Relaxed structures: Ge2CO2

Biaxial strain was applied to a sheet of Ge2CO2 in its plane. Positive strain is tensile. Only the atoms relaxed in the strained cells.

A sheet of Ge2CO2, relaxed in PBEsol (VASP):
5
Lattice="3.1023 0 0 0 3.1023 0 0 0 17.1918" pbc="T T F"
O 0 0 6.513
Ge 0 1.551 7.449
C 1.551 1.551 8.596
Ge 1.551 0 9.743
O 0 0 10.679

A sheet of Ge2CO2, relaxed in PBE+D3(BJ) (Quantum ESPRESSO):
5
Lattice="3.1164 0 0 0 3.1164 0 0 0 17.1918" pbc="T T F"
O 0 0 6.493
Ge 0 1.558 7.441
C 1.558 1.558 8.596
Ge 1.558 0 9.75
O 0 0 10.699

A sheet of Ge2CO2, relaxed in PBE+D3 (CP2K):
5
Lattice="3.1364 0 0 0 3.1364 0 0 0 17.1918" pbc="T T F"
O 0 0 6.488
Ge 0 1.568 7.437
C 1.568 1.568 8.596
Ge 1.568 0 9.754
O 0 0 10.704

A sheet of Ge2CO2, -3% biaxial strain in its plane, relaxed in PBEsol (VASP):
5
Lattice="3.0092 0 0 0 3.0092 0 0 0 17.1918" pbc="T T F"
O 0 0 6.441
Ge 0 1.505 7.42
C 1.505 1.505 8.596
Ge 1.505 0 9.772
O 0 0 10.751

A sheet of Ge2CO2, -3% biaxial strain in its plane, relaxed in PBE+D3(BJ) (Quantum ESPRESSO):
5
Lattice="3.023 0 0 0 3.023 0 0 0 17.1918" pbc="T T F"
O 0 0 6.424
Ge 0 1.511 7.414
C 1.511 1.511 8.596
Ge 1.511 0 9.778
O 0 0 10.768

A sheet of Ge2CO2, -3% biaxial strain in its plane, relaxed in PBE+D3 (CP2K):
5
Lattice="3.0425 0 0 0 3.0425 0 0 0 17.1918" pbc="T T F"
O 0 0 6.421
Ge 0 1.521 7.411
C 1.521 1.521 8.596
Ge 1.521 0 9.781
O 0 0 10.771

A sheet of Ge2CO2, -1.5% biaxial strain in its plane, relaxed in PBEsol (VASP):
5
Lattice="3.0557 0 0 0 3.0557 0 0 0 17.1918" pbc="T T F"
O 0 0 6.476
Ge 0 1.528 7.434
C 1.528 1.528 8.596
Ge 1.528 0 9.758
O 0 0 10.716

A sheet of Ge2CO2, -1.5% biaxial strain in its plane, relaxed in PBE+D3(BJ) (Quantum ESPRESSO):
5
Lattice="3.0697 0 0 0 3.0697 0 0 0 17.1918" pbc="T T F"
O 0 0 6.458
Ge 0 1.535 7.427
C 1.535 1.535 8.596
Ge 1.535 0 9.765
O 0 0 10.734

A sheet of Ge2CO2, -1.5% biaxial strain in its plane, relaxed in PBE+D3 (CP2K):
5
Lattice="3.0895 0 0 0 3.0895 0 0 0 17.1918" pbc="T T F"
O 0 0 6.452
Ge 0 1.545 7.423
C 1.545 1.545 8.596
Ge 1.545 0 9.769
O 0 0 10.74

A sheet of Ge2CO2, +1.5% biaxial strain in its plane, relaxed in PBEsol (VASP):
5
Lattice="3.1488 0 0 0 3.1488 0 0 0 17.1918" pbc="T T F"
O 0 0 6.551
Ge 0 1.574 7.465
C 1.574 1.574 8.596
Ge 1.574 0 9.727
O 0 0 10.641

A sheet of Ge2CO2, +1.5% biaxial strain in its plane, relaxed in PBE+D3(BJ) (Quantum ESPRESSO):
5
Lattice="3.1632 0 0 0 3.1632 0 0 0 17.1918" pbc="T T F"
O 0 0 6.53
Ge 0 1.582 7.456
C 1.582 1.582 8.596
Ge 1.582 0 9.736
O 0 0 10.662

A sheet of Ge2CO2, +1.5% biaxial strain in its plane, relaxed in PBE+D3 (CP2K):
5
Lattice="3.1836 0 0 0 3.1836 0 0 0 17.1918" pbc="T T F"
O 0 0 6.522
Ge 0 1.592 7.451
C 1.592 1.592 8.596
Ge 1.592 0 9.741
O 0 0 10.67

A sheet of Ge2CO2, +3% biaxial strain in its plane, relaxed in PBEsol (VASP):
5
Lattice="3.1953 0 0 0 3.1953 0 0 0 17.1918" pbc="T T F"
O 0 0 6.592
Ge 0 1.598 7.482
C 1.598 1.598 8.596
Ge 1.598 0 9.71
O 0 0 10.6

A sheet of Ge2CO2, +3% biaxial strain in its plane, relaxed in PBE+D3(BJ) (Quantum ESPRESSO):
5
Lattice="3.21 0 0 0 3.21 0 0 0 17.1918" pbc="T T F"
O 0 0 6.568
Ge 0 1.605 7.472
C 1.605 1.605 8.596
Ge 1.605 0 9.72
O 0 0 10.623

A sheet of Ge2CO2, +3% biaxial strain in its plane, relaxed in PBE+D3 (CP2K):
5
Lattice="3.2307 0 0 0 3.2307 0 0 0 17.1918" pbc="T T F"
O 0 0 6.558
Ge 0 1.615 7.465
C 1.615 1.615 8.596
Ge 1.615 0 9.727
O 0 0 10.634
